Relaxed crystal structures

Re6RhB (P-6m2), relaxed in r2SCAN:
{"group": "P-6m2", "cell": {"a": 2.793, "c": 16.036}, "sites": [["B", "1a", 0, 0, 0], ["Re", "2h", "1/3", "2/3", 0.0921], ["Re", "2g", 0, 0, 0.23], ["Re", "2h", "1/3", "2/3", 0.3648], ["Rh", "1b", 0, 0, 0.5]]}

Re5Os4B (P-6m2), relaxed in r2SCAN:
{"group": "P-6m2", "cell": {"a": 2.78, "c": 20.279}, "sites": [["B", "1a", 0, 0, 0], ["Re", "2h", "1/3", "2/3", 0.0725], ["Os", "2g", 0, 0, 0.1795], ["Re", "2h", "1/3", "2/3", 0.2856], ["Os", "2g", 0, 0, 0.393], ["Re", "1d", "1/3", "2/3", 0.5]]}

Re5Os4B (P-6m2), no spin, relaxed in r2SCAN:
{"group": "P-6m2", "cell": {"a": 2.776, "c": 20.355}, "sites": [["B", "1e", "2/3", "1/3", 0], ["Re", "2h", "1/3", "2/3", 0.0732], ["Os", "2g", 0, 0, 0.1811], ["Re", "2h", "1/3", "2/3", 0.2859], ["Os", "2g", 0, 0, 0.3934], ["Re", "1d", "1/3", "2/3", 0.5]]}

Re5Os4B (P63/mmc), relaxed in r2SCAN:
{"group": "P6_3/mmc", "cell": {"a": 2.783, "c": 40.419}, "sites": [["B", "2a", 0, 0, 0], ["Re", "4f", "1/3", "2/3", 0.0355], ["Os", "4e", 0, 0, 0.0894], ["Re", "4f", "1/3", "2/3", 0.1425], ["Os", "4e", 0, 0, 0.1963], ["Re", "2c", "1/3", "2/3", 0.25]]}

W2Re3Os4B (P63/mmc), no spin, relaxed in r2SCAN:
{"group": "P6_3/mmc", "cell": {"a": 2.81, "c": 40.438}, "sites": [["B", "2a", 0, 0, 0], ["W", "4f", "1/3", "2/3", 0.0343], ["Os", "4e", 0, 0, 0.0908], ["Re", "4f", "1/3", "2/3", 0.143], ["Os", "4e", 0, 0, 0.1969], ["Re", "2c", "1/3", "2/3", 0.25]]}

W2Re3Os4B (P-6m2), no spin, relaxed in r2SCAN:
{"group": "P-6m2", "cell": {"a": 2.789, "c": 20.54}, "sites": [["B", "1a", 0, 0, 0], ["W", "2h", "1/3", "2/3", 0.075], ["Os", "2g", 0, 0, 0.1849], ["Re", "2h", "1/3", "2/3", 0.2888], ["Os", "2g", 0, 0, 0.3945], ["Re", "1d", "1/3", "2/3", 0.5]]}

Re9Os9B2 (Pmm2), relaxed in r2SCAN:
{"group": "Pmm2", "cell": {"a": 2.78, "b": 20.231, "c": 4.815}, "sites": [["B", "1a", 0, 0, 0], ["B", "1c", 0.5, 0, 0.4996], ["Re", "2g", 0, 0.0732, 0.3334], ["Re", "2h", 0.5, 0.0721, 0.8331], ["Os", "2g", 0, 0.1798, 0], ["Os", "2h", 0.5, 0.1785, 0.5005], ["Re", "2g", 0, 0.2864, 0.3314], ["Os", "2h", 0.5, 0.285, 0.836], ["Re", "2g", 0, 0.3933, 0.0004], ["Os", "2h", 0.5, 0.392, 0.4954], ["Re", "1b", 0, 0.5, 0.3321], ["Os", "1d", 0.5, 0.5, 0.8375]]}

Re4Os5B (P-6m2), no spin, relaxed in r2SCAN:
{"group": "P-6m2", "cell": {"a": 2.774, "c": 20.283}, "sites": [["B", "1a", 0, 0, 0], ["Os", "2h", "1/3", "2/3", 0.0721], ["Re", "2g", 0, 0, 0.1789], ["Os", "2h", "1/3", "2/3", 0.2851], ["Re", "2g", 0, 0, 0.393], ["Os", "1d", "1/3", "2/3", 0.5]]}

Re4Os5B (P-6m2), relaxed in r2SCAN:
{"group": "P-6m2", "cell": {"a": 2.774, "c": 20.282}, "sites": [["B", "1a", 0, 0, 0], ["Os", "2h", "1/3", "2/3", 0.0721], ["Re", "2g", 0, 0, 0.1788], ["Os", "2h", "1/3", "2/3", 0.2851], ["Re", "2g", 0, 0, 0.393], ["Os", "1d", "1/3", "2/3", 0.5]]}

Re9Os9B2 (P-6m2), relaxed in r2SCAN:
{"group": "P-6m2", "cell": {"a": 2.778, "c": 40.543}, "sites": [["Re", "1c", "1/3", "2/3", 0], ["Os", "2g", 0, 0, 0.0535], ["Re", "2h", "1/3", "2/3", 0.1074], ["Os", "2g", 0, 0, 0.1603], ["Re", "2h", "1/3", "2/3", 0.2136], ["B", "2g", 0, 0, 0.2506], ["Os", "2h", "1/3", "2/3", 0.286], ["Re", "2g", 0, 0, 0.3395], ["Os", "2h", "1/3", "2/3", 0.3927], ["Re", "2g", 0, 0, 0.4465], ["Os", "1d", "1/3", "2/3", 0.5]]}

Re4Ir5B (P-6m2), relaxed in r2SCAN:
{"group": "P-6m2", "cell": {"a": 2.77, "c": 20.415}, "sites": [["B", "1a", 0, 0, 0], ["Ir", "2h", "1/3", "2/3", 0.0711], ["Re", "2g", 0, 0, 0.1805], ["Ir", "2h", "1/3", "2/3", 0.2874], ["Re", "2g", 0, 0, 0.3931], ["Ir", "1d", "1/3", "2/3", 0.5]]}

Re4Os5B (P-6m2), relaxed in LDA:
{"group": "P-6m2", "cell": {"a": 2.751, "c": 20.147}, "sites": [["B", "1a", 0, 0, 0], ["Os", "2h", "1/3", "2/3", 0.0723], ["Re", "2g", 0, 0, 0.1789], ["Os", "2h", "1/3", "2/3", 0.2853], ["Re", "2g", 0, 0, 0.3931], ["Os", "1d", "1/3", "2/3", 0.5]]}

Re4Os5B (P-3m1), relaxed in r2SCAN:
{"group": "P-3m1", "cell": {"a": 2.768, "c": 40.63}, "sites": [["B", "2d", "1/3", "2/3", 0.0086], ["Re", "2d", "1/3", "2/3", 0.9539], ["Os", "2d", "1/3", "2/3", 0.0997], ["Re", "2d", "1/3", "2/3", 0.8467], ["Os", "2d", "1/3", "2/3", 0.2062], ["Os", "2d", "1/3", "2/3", 0.7399], ["Re", "2d", "1/3", "2/3", 0.3127], ["Os", "2d", "1/3", "2/3", 0.6334], ["Re", "2d", "1/3", "2/3", 0.4203], ["Os", "2d", "1/3", "2/3", 0.527]]}

Re4Os5B (P2/m), relaxed in r2SCAN:
{"group": "P2/m", "cell": {"a": 4.793, "b": 2.77, "c": 40.593, "beta": 89.99}, "sites": [["B", "2m", 0.3331, 0, 0.0086], ["B", "2n", 0.8333, 0.5, 0.0085], ["Re", "2m", 0.6668, 0, 0.0464], ["Re", "2n", 0.1668, 0.5, 0.0459], ["Os", "2m", 0.3338, 0, 0.0999], ["Os", "2n", 0.8333, 0.5, 0.0993], ["Re", "2m", 0.6653, 0, 0.1532], ["Os", "2n", 0.1698, 0.5, 0.1526], ["Re", "2m", 0.3335, 0, 0.2065], ["Os", "2n", 0.8304, 0.5, 0.2063], ["Re", "2m", 0.6652, 0, 0.2599], ["Os", "2n", 0.1709, 0.5, 0.2599], ["Os", "2m", 0.3342, 0, 0.3131], ["Os", "2n", 0.8325, 0.5, 0.3131], ["Re", "2m", 0.665, 0, 0.3664], ["Os", "2n", 0.171, 0.5, 0.3662], ["Re", "2m", 0.333, 0, 0.4198], ["Os", "2n", 0.8296, 0.5, 0.4195], ["Re", "2m", 0.6664, 0, 0.4733], ["Os", "2n", 0.1712, 0.5, 0.4733]]}
